Relaxed structures: CaY2Ag6

One point defect at a time was put into CaY2Ag6: Y vacancy; Y-on-Ag antisite; H interstitial. The perfect cell has 27 atoms. Its lattice was held, and the atoms relaxed.

CaY2Ag6 (P6/mmm), relaxed in r2SCAN+D3(BJ)-ATM:
{"group": "P6/mmm", "cell": {"a": 8.177, "c": 3.399}, "sites": [["Ag", "6k", 0, 0.3341, 0.5], ["Ca", "1a", 0, 0, 0], ["Y", "2c", "1/3", "2/3", 0]]}

A neutral Y vacancy in CaY2Ag6 (P6/mmm), 27-atom cell, relaxed in r2SCAN:
{"group": "P-6m2", "cell": {"a": 8.198, "c": 10.319}, "sites": [["Ag", "6m", 0.0012, 0.3353, 0.5], ["Ag", "12o", 0.0009, 0.3352, 0.1587], ["Ca", "1a", 0, 0, 0], ["Ca", "2g", 0, 0, 0.3314], ["Y", "1e", "2/3", "1/3", 0], ["Y", "2h", "1/3", "2/3", 0.3234], ["Y", "2i", "2/3", "1/3", 0.3324]]}

A neutral Y vacancy in CaY2Ag6 (P6/mmm), 27-atom cell, relaxed in PBEsol:
{"group": "P-6m2", "cell": {"a": 8.141, "c": 10.046}, "sites": [["Ag", "6m", 0.0013, 0.3355, 0.5], ["Ag", "12o", 0.0009, 0.3353, 0.1574], ["Ca", "1a", 0, 0, 0], ["Ca", "2g", 0, 0, 0.3315], ["Y", "1e", "2/3", "1/3", 0], ["Y", "2h", "1/3", "2/3", 0.321], ["Y", "2i", "2/3", "1/3", 0.3325]]}

A neutral Y vacancy in CaY2Ag6 (P6/mmm), 27-atom cell, relaxed in r2SCAN+D3(BJ)-ATM:
{"group": "P-6m2", "cell": {"a": 8.177, "c": 10.197}, "sites": [["Ag", "6m", 0.0012, 0.3353, 0.5], ["Ag", "12o", 0.0011, 0.3353, 0.1578], ["Ca", "1a", 0, 0, 0], ["Ca", "2g", 0, 0, 0.3314], ["Y", "1e", "2/3", "1/3", 0], ["Y", "2h", "1/3", "2/3", 0.3222], ["Y", "2i", "2/3", "1/3", 0.3324]]}

A neutral Y-on-Ag antisite in CaY2Ag6 (P6/mmm), 27-atom cell, relaxed in r2SCAN:
{"group": "Amm2", "cell": {"a": 10.319, "b": 14.199, "c": 8.198}, "sites": [["Ag", "2b", 0.5, 0, 0.3418], ["Ag", "4c", 0.1468, 0, 0.3386], ["Ag", "4c", 0.2018, 0, 0.6616], ["Ag", "4e", 0.5, 0.1647, 0.164], ["Ag", "4e", 0.5, 0.1716, 0.8324], ["Ag", "8f", 0.1486, 0.1671, 0.1668], ["Ag", "8f", 0.1744, 0.164, 0.8294], ["Ca", "2a", 0, 0, 0.972], ["Ca", "4c", 0.3242, 0, 0.0393], ["Y", "2b", 0.5, 0, 0.6771], ["Y", "4d", 0, 0.1665, 0.5081], ["Y", "8f", 0.3267, 0.1781, 0.4841]]}

A neutral Y-on-Ag antisite in CaY2Ag6 (P6/mmm), 27-atom cell, relaxed in PBEsol:
{"group": "Amm2", "cell": {"a": 10.046, "b": 14.1, "c": 8.141}, "sites": [["Ag", "2b", 0.5, 0, 0.6601], ["Ag", "4c", 0.1502, 0, 0.6622], ["Ag", "4c", 0.1977, 0, 0.3376], ["Ag", "4e", 0.5, 0.1655, 0.8348], ["Ag", "4e", 0.5, 0.1706, 0.1669], ["Ag", "8f", 0.1493, 0.1672, 0.833], ["Ag", "8f", 0.1731, 0.1644, 0.17], ["Ca", "2a", 0, 0, 0.0245], ["Ca", "4c", 0.3248, 0, 0.9651], ["Y", "2b", 0.5, 0, 0.3264], ["Y", "4d", 0, 0.165, 0.4917], ["Y", "8f", 0.3266, 0.1778, 0.5151]]}

A neutral Y-on-Ag antisite in CaY2Ag6 (P6/mmm), 27-atom cell, relaxed in r2SCAN+D3(BJ)-ATM:
{"group": "Amm2", "cell": {"a": 10.197, "b": 14.164, "c": 8.177}, "sites": [["Ag", "2a", 0, 0, 0.6589], ["Ag", "4c", 0.3009, 0, 0.3377], ["Ag", "4c", 0.3511, 0, 0.6619], ["Ag", "4d", 0, 0.1649, 0.836], ["Ag", "4d", 0, 0.1712, 0.1678], ["Ag", "8f", 0.3266, 0.1641, 0.1701], ["Ag", "8f", 0.351, 0.1671, 0.8331], ["Ca", "2b", 0.5, 0, 0.0261], ["Ca", "4c", 0.1755, 0, 0.9626], ["Y", "2a", 0, 0, 0.324], ["Y", "4e", 0.5, 0.1656, 0.4916], ["Y", "8f", 0.1732, 0.178, 0.5157]]}

A neutral H interstitial in CaY2Ag6 (P6/mmm), 27-atom cell, relaxed in r2SCAN:
28
Lattice="8.1978 0 0 -4.0989 7.0995 0 0 0 10.319" pbc="T T T"
Ag 2.715 0 1.537
Ag -2.742 4.748 1.537
H 4.989 1.853 1.643
Ag -1.358 2.405 1.689
Ag 1.328 2.377 1.731
Ag 2.704 4.761 1.731
Ag 1.337 7.073 1.689
Y 3.932 2.463 3.414
Y -0.059 4.767 3.388
Ca -3.977 7.029 3.388
Ag 5.425 0.019 4.859
Ag 6.795 2.392 4.859
Ag 2.711 0.03 5.207
Ag 1.323 2.4 5.214
Ag 5.428 4.737 5.207
Ag 2.682 4.754 5.214
Ca 8.031 0.096 6.813
Y 4.251 2.279 6.823
Y -0.088 4.784 6.824
Ag 1.328 2.389 8.349
Ag 2.694 4.755 8.349
Ag 2.708 0.021 8.539
Ag 5.435 4.744 8.539
Ag 5.421 0.019 8.756
Ag 6.792 2.395 8.756
Y 3.879 2.493 10.227
Ca -4.086 7.092 10.248
Y 0.083 4.685 10.253

A neutral H interstitial in CaY2Ag6 (P6/mmm), 27-atom cell, relaxed in PBEsol:
28
Lattice="8.1406 0 0 -4.0703 7.05 0 0 0 10.046" pbc="T T T"
Ag 2.698 0.008 1.396
Ag 5.412 4.709 1.396
H 4.996 1.815 1.562
Ag -1.35 2.392 1.639
Ag 1.324 7.023 1.639
Ag 1.318 2.362 1.796
Ag 2.684 4.728 1.796
Y 3.947 2.421 3.33
Y -0.162 4.793 3.298
Ca -3.895 6.949 3.302
Ag 5.378 0.016 4.704
Ag 6.746 2.384 4.704
Ag 1.312 2.389 5.019
Ag 2.657 4.72 5.019
Ag 2.686 0.038 5.176
Ag 5.38 4.705 5.176
Ca 7.923 0.126 6.627
Y -0.063 4.736 6.644
Y 4.249 2.247 6.653
Ag 1.32 2.366 8.067
Ag 2.681 4.723 8.067
Ag 2.689 0.016 8.312
Ag 5.401 4.713 8.312
Ag 5.378 0.017 8.566
Ag 6.745 2.385 8.566
Ca 8.134 0.004 9.979
Y 3.804 2.504 9.955
Y 0.156 4.61 9.991

A neutral H interstitial in CaY2Ag6 (P6/mmm), 27-atom cell, relaxed in r2SCAN+D3(BJ)-ATM:
28
Lattice="8.1774 0 0 -4.0887 7.0818 0 0 0 10.1971" pbc="T T T"
Ag 2.708 0.002 1.529
Ag 5.441 4.736 1.529
H 4.987 1.842 1.619
Ag -1.354 2.398 1.66
Ag 1.323 2.371 1.716
Ag 2.697 4.75 1.716
Ag 1.335 7.055 1.66
Y -0.063 4.758 3.347
Ca -3.974 7.015 3.348
Y 3.925 2.455 3.377
Ag 5.412 0.018 4.807
Ag 6.779 2.386 4.807
Ag 2.701 0.031 5.142
Ag 5.413 4.727 5.142
Ag 1.319 2.394 5.152
Ag 2.675 4.742 5.152
Ca 8.01 0.096 6.733
Y 4.245 2.27 6.744
Y -0.089 4.773 6.743
Ag 1.324 2.383 8.245
Ag 2.687 4.744 8.245
Ag 2.7 0.021 8.436
Ag 5.421 4.733 8.436
Ag 5.409 0.019 8.656
Ag 6.777 2.389 8.656
Y 3.865 2.49 10.103
Y 0.082 4.674 10.133
Ca -4.07 7.071 10.127
